Relaxed structures from a DFT study of the gas-phase reaction MoCl5 + SiH(OSiH3)3 → MoHCl4 + SiCl(OSiH3)3; second reactant: a molecular model of a hydride, surface modeled: silica

They can include metastable forms and fragments. Learned potentials proposed many of the starting structures.

The products' complex (5 Cl, 10 H, 1 Mo, 3 O and 4 Si atoms, doublet), relaxed in ωB97X-D3(BJ):
23
pbc="F F F"
Mo -0.403 -0.606 -2.721
Cl 1.917 -0.984 1.366
Cl -1.227 1.41 -2.214
Cl 1.854 -0.671 -2.436
Cl -2.32 -1.843 -2.793
Cl -0.227 -0.608 -4.94
Si -0.819 0.548 3.487
H -2.262 0.218 3.567
H -0.542 1.803 4.223
H -0.012 -0.563 4.044
O -0.432 0.783 1.902
Si 0.459 0.256 0.675
H -0.074 -2.026 -1.972
O -0.529 -0.653 -0.302
Si -1.572 -1.81 0.362
H -1.23 -1.884 1.803
H -1.3 -3.115 -0.267
H -2.964 -1.356 0.195
O 1.086 1.481 -0.118
Si 2.376 2.23 -0.821
H 2.044 2.519 -2.233
H 2.598 3.499 -0.086
H 3.578 1.373 -0.717
